Relaxed point defects in YO2 (C2/m)

Each is one defect in a periodic cell, named by the atoms that it adds and removes. Nearby atoms may have rearranged, and its site needn't be the most stable one. Unless it was free, the lattice is the bulk crystal's, which may come from another functional.

One O vacancy (O43Y22, charge -2), loosely relaxed in r2SCAN:
65
Lattice="7.3833 0 -6.1982 0.688 7.5052 -6.1495 9.3548 1.8763 6.0764" pbc="T T T"
Y 9.319 7.433 -10.926
O 9.018 5.734 -9.69
O 6.719 5.592 -8.815
Y 9.574 5.54 -7.687
Y 6.334 7.391 -7.659
Y 12.942 7.501 -7.714
Y 6.238 3.861 -7.632
O 8.44 3.727 -7.095
O 11.79 5.627 -7.143
O 8.611 7.512 -7.139
O 5.053 5.677 -6.938
O 3.01 5.584 -5.491
O 9.654 1.92 -5.36
O 12.967 7.514 -5.352
O 6.334 0.014 -5.284
O 6.291 3.775 -5.266
O 9.632 5.599 -5.283
O 6.4 7.489 -5.326
Y 5.15 1.897 -4.798
Y 8.463 3.745 -4.8
Y 11.82 5.613 -4.845
Y 8.529 7.497 -4.806
Y 5.081 5.725 -4.718
Y 15.204 7.534 -4.733
O 14.298 5.554 -3.594
O 10.992 7.517 -3.579
O 4.303 0.103 -3.508
O 7.77 1.83 -3.484
O 4.351 3.737 -3.482
O 11.021 3.73 -3.51
O 7.686 5.628 -3.459
O 4.15 7.546 -3.48
O 13.076 1.886 -2.802
O 9.728 3.766 -2.769
O 13.044 5.604 -2.802
O 9.734 7.523 -2.773
O 6.468 1.847 -2.746
O 3.121 3.608 -2.657
O 6.391 5.614 -2.718
Y 12.304 7.499 -1.552
Y 12.261 3.765 -1.485
Y 2.251 1.848 -1.417
Y 8.909 1.947 -1.45
Y 5.546 3.704 -1.439
Y 8.929 5.66 -1.449
O 11.082 1.863 -0.984
O 14.443 3.754 -0.999
O 11.095 5.628 -0.998
O 7.768 7.53 -0.964
O 11.136 9.372 -0.995
O 4.449 1.802 -0.923
O 7.756 3.768 -0.934
O 8.944 1.914 0.834
O 5.577 3.721 0.842
O 12.295 3.775 0.794
O 8.959 5.66 0.848
Y 11.143 1.906 1.318
Y 4.418 1.768 1.412
Y 7.776 3.767 1.37
Y 11.173 5.75 1.396
O 10.328 3.774 2.637
O 6.996 1.884 2.675
O 12.378 1.89 3.316
O 9.031 3.765 3.376
Y 8.258 1.896 4.708

One O vacancy (O43Y22, charge -1, atomic moments summing to 0.9 μB), relaxed in r2SCAN:
65
Lattice="7.3833 0 -6.1982 0.688 7.5052 -6.1495 9.3548 1.8763 6.0764" pbc="T T T"
Y 9.309 7.47 -10.955
O 8.756 5.697 -9.752
O 6.918 5.613 -8.765
Y 9.557 5.556 -7.685
Y 12.931 7.498 -7.708
Y 6.267 3.803 -7.595
Y 6.345 7.459 -7.62
O 8.459 3.73 -7.098
O 11.764 5.631 -7.146
O 1.793 7.492 -7.056
O 8.607 7.522 -7.144
O 5.082 5.661 -7.024
O 9.647 1.921 -5.369
O 3.01 5.578 -5.405
O 12.988 7.505 -5.355
O 6.335 0.018 -5.288
O 6.295 3.768 -5.278
O 9.618 5.608 -5.314
O 6.383 7.502 -5.329
Y 5.15 1.883 -4.784
Y 8.47 3.75 -4.795
Y 11.81 5.624 -4.845
Y 8.528 7.507 -4.801
Y 15.223 7.532 -4.775
Y 5.099 5.717 -4.723
O 11 7.509 -3.561
O 4.334 0.047 -3.477
O 7.77 1.829 -3.485
O 4.356 3.741 -3.475
O 11.014 3.743 -3.513
O 7.677 5.638 -3.471
O 14.347 5.611 -3.548
O 4.097 7.515 -3.475
O 13.07 1.873 -2.799
O 9.724 3.776 -2.767
O 13.058 5.611 -2.809
O 9.735 7.518 -2.769
O 6.469 1.856 -2.748
O 3.087 3.67 -2.704
O 6.387 5.627 -2.723
Y 12.275 3.753 -1.497
Y 8.92 5.661 -1.455
Y 12.3 7.491 -1.533
Y 2.259 1.855 -1.435
Y 8.918 1.951 -1.449
Y 5.554 3.73 -1.435
O 11.086 1.861 -0.984
O 14.458 3.754 -0.999
O 11.1 5.616 -0.987
O 4.446 1.83 -0.926
O 7.756 3.772 -0.93
O 7.77 7.53 -0.943
O 8.943 1.916 0.839
O 12.303 3.75 0.793
O 8.949 5.645 0.843
O 5.573 3.738 0.857
Y 11.144 1.882 1.32
Y 11.148 5.675 1.341
Y 4.402 1.778 1.423
Y 7.763 3.77 1.379
O 10.334 3.762 2.633
O 6.99 1.879 2.681
O 12.39 1.877 3.319
O 9.043 3.757 3.379
Y 8.264 1.886 4.707

One O vacancy (O43Y22, charge -3, atomic moments summing to 2.7 μB), relaxed in r2SCAN:
65
Lattice="7.3833 0 -6.1982 0.688 7.5052 -6.1495 9.3548 1.8763 6.0764" pbc="T T T"
Y 9.329 7.484 -10.961
O 8.826 5.709 -9.735
O 5.008 7.509 -9.627
O 6.973 5.652 -8.753
Y 6.2 3.811 -7.68
Y 12.898 7.5 -7.715
Y 9.542 5.535 -7.645
Y 6.37 7.504 -7.639
O 8.425 3.713 -7.109
O 11.751 5.647 -7.135
O 8.632 7.507 -7.122
O 5.088 5.678 -7.048
O 9.706 1.911 -5.461
O 3.048 5.573 -5.422
O 12.961 7.523 -5.366
O 6.347 0.008 -5.278
O 6.289 3.765 -5.282
O 9.646 5.585 -5.281
O 6.42 7.504 -5.345
Y 8.477 3.693 -4.789
Y 11.877 5.609 -4.753
Y 8.559 7.501 -4.804
Y 15.212 7.499 -4.764
Y 5.211 1.876 -4.702
Y 5.133 5.717 -4.748
O 14.564 5.633 -3.71
O 8.083 1.784 -3.615
O 10.962 7.552 -3.586
O 10.986 3.69 -3.52
O 4.323 3.779 -3.497
O 7.666 5.63 -3.48
O 4.163 7.497 -3.524
O 13.069 1.882 -2.783
O 9.721 7.525 -2.755
O 3.096 3.664 -2.66
O 9.728 3.837 -2.741
O 6.374 5.627 -2.726
O 12.808 5.602 -2.651
O 6.26 1.906 -2.575
Y 2.238 1.833 -1.459
Y 8.816 1.985 -1.523
Y 12.267 3.784 -1.49
Y 12.295 7.463 -1.549
Y 5.52 3.701 -1.438
Y 8.916 5.672 -1.446
O 11.03 1.86 -1.016
O 14.466 3.743 -0.977
O 11.124 9.359 -0.988
O 4.381 1.802 -0.874
O 7.733 3.822 -0.914
O 11.047 5.624 -0.897
O 7.742 7.531 -0.941
O 8.919 1.922 0.831
O 12.325 3.74 0.814
O 9.026 5.672 0.799
O 5.568 3.717 0.858
Y 11.114 1.892 1.277
Y 4.409 1.765 1.418
Y 7.769 3.808 1.386
Y 11.184 5.688 1.354
O 10.327 3.755 2.6
O 6.989 1.884 2.688
O 12.359 1.857 3.287
O 9.059 3.718 3.389
Y 8.242 1.889 4.726
